Relaxed crystal structures

BaPb2 (P-3m1), relaxed in r2SCAN+rVV10:
{"group": "P-3m1", "cell": {"a": 4.895, "c": 5.365}, "sites": [["Ba", "1a", 0, 0, 0], ["Pb", "2d", "1/3", "2/3", 0.3827]]}

SrPb2 (P-3m1), relaxed in r2SCAN+rVV10:
{"group": "P-3m1", "cell": {"a": 4.776, "c": 5.205}, "sites": [["Sr", "1a", 0, 0, 0], ["Pb", "2d", "1/3", "2/3", 0.3711]]}

BaPbSn (P-3m1), relaxed in r2SCAN+rVV10:
{"group": "P-3m1", "cell": {"a": 4.796, "c": 10.917}, "sites": [["Ba", "1a", 0, 0, 0], ["Ba", "1b", 0, 0, 0.5], ["Pb", "2d", "1/3", "2/3", 0.1938], ["Sn", "2d", "1/3", "2/3", 0.6958]]}

BaPbSn (P2/m), relaxed in r2SCAN+rVV10:
{"group": "P2/m", "cell": {"a": 8.292, "b": 4.791, "c": 5.471, "beta": 90}, "sites": [["Ba", "1a", 0, 0, 0], ["Ba", "1e", 0.5, 0.5, 0], ["Pb", "2m", 0.3306, 0, 0.3853], ["Sn", "2n", 0.8367, 0.5, 0.3937]]}

BaPbSn (P21/m), relaxed in r2SCAN+rVV10:
{"group": "P2_1/m", "cell": {"a": 8.313, "b": 4.774, "c": 5.466, "beta": 90.29}, "sites": [["Ba", "2e", 0.7391, 0.25, 0.0051], ["Pb", "2e", 0.082, 0.25, 0.3748], ["Sn", "2e", 0.4155, 0.25, 0.5956]]}

BaPbGe (P2/m), relaxed in r2SCAN+rVV10:
{"group": "P2/m", "cell": {"a": 7.935, "b": 4.56, "c": 5.404, "beta": 89.89}, "sites": [["Ba", "1a", 0, 0, 0], ["Ba", "1e", 0.5, 0.5, 0], ["Pb", "2m", 0.3184, 0, 0.4068], ["Ge", "2n", 0.8522, 0.5, 0.3916]]}

SrPbSn (P2/m), relaxed in r2SCAN+rVV10:
{"group": "P2/m", "cell": {"a": 8.083, "b": 4.666, "c": 5.315, "beta": 90.01}, "sites": [["Sr", "1a", 0, 0, 0], ["Sr", "1e", 0.5, 0.5, 0], ["Pb", "2m", 0.3309, 0, 0.3738], ["Sn", "2n", 0.836, 0.5, 0.3835]]}

BaSrPb2Sn2 (P2/m), relaxed in r2SCAN:
{"group": "P2/m", "cell": {"a": 8.208, "b": 4.752, "c": 5.476, "beta": 89.89}, "sites": [["Sr", "1a", 0, 0, 0], ["Ba", "1e", 0.5, 0.5, 0], ["Pb", "2m", 0.3248, 0, 0.3933], ["Sn", "2n", 0.8426, 0.5, 0.3769]]}

BaSrPb2Sn2 (P2/m), relaxed in r2SCAN+rVV10:
{"group": "P2/m", "cell": {"a": 8.158, "b": 4.74, "c": 5.402, "beta": 89.57}, "sites": [["Ba", "1a", 0, 0, 0], ["Sr", "1e", 0.5, 0.5, 0], ["Pb", "2m", 0.337, 0, 0.3678], ["Sn", "2n", 0.8309, 0.5, 0.4008]]}

BaPbSn (P63mc), relaxed in r2SCAN+rVV10:
{"group": "P6_3mc", "cell": {"a": 4.755, "c": 11.518}, "sites": [["Ba", "2b", "1/3", "2/3", 0.801], ["Pb", "2a", 0, 0, 0.0134], ["Sn", "2b", "1/3", "2/3", 0.1242]]}

BaPbSn (Pnma), relaxed in r2SCAN+rVV10:
{"group": "Pnma", "cell": {"a": 9.751, "b": 7.364, "c": 12.271}, "sites": [["Ba", "4c", 0.0191, 0.25, 0.1897], ["Ba", "4c", 0.3524, 0.25, 0.9147], ["Pb", "4c", 0.1926, 0.25, 0.4465], ["Pb", "4c", 0.4538, 0.25, 0.6074], ["Sn", "8d", 0.1905, 0.0513, 0.6602]]}
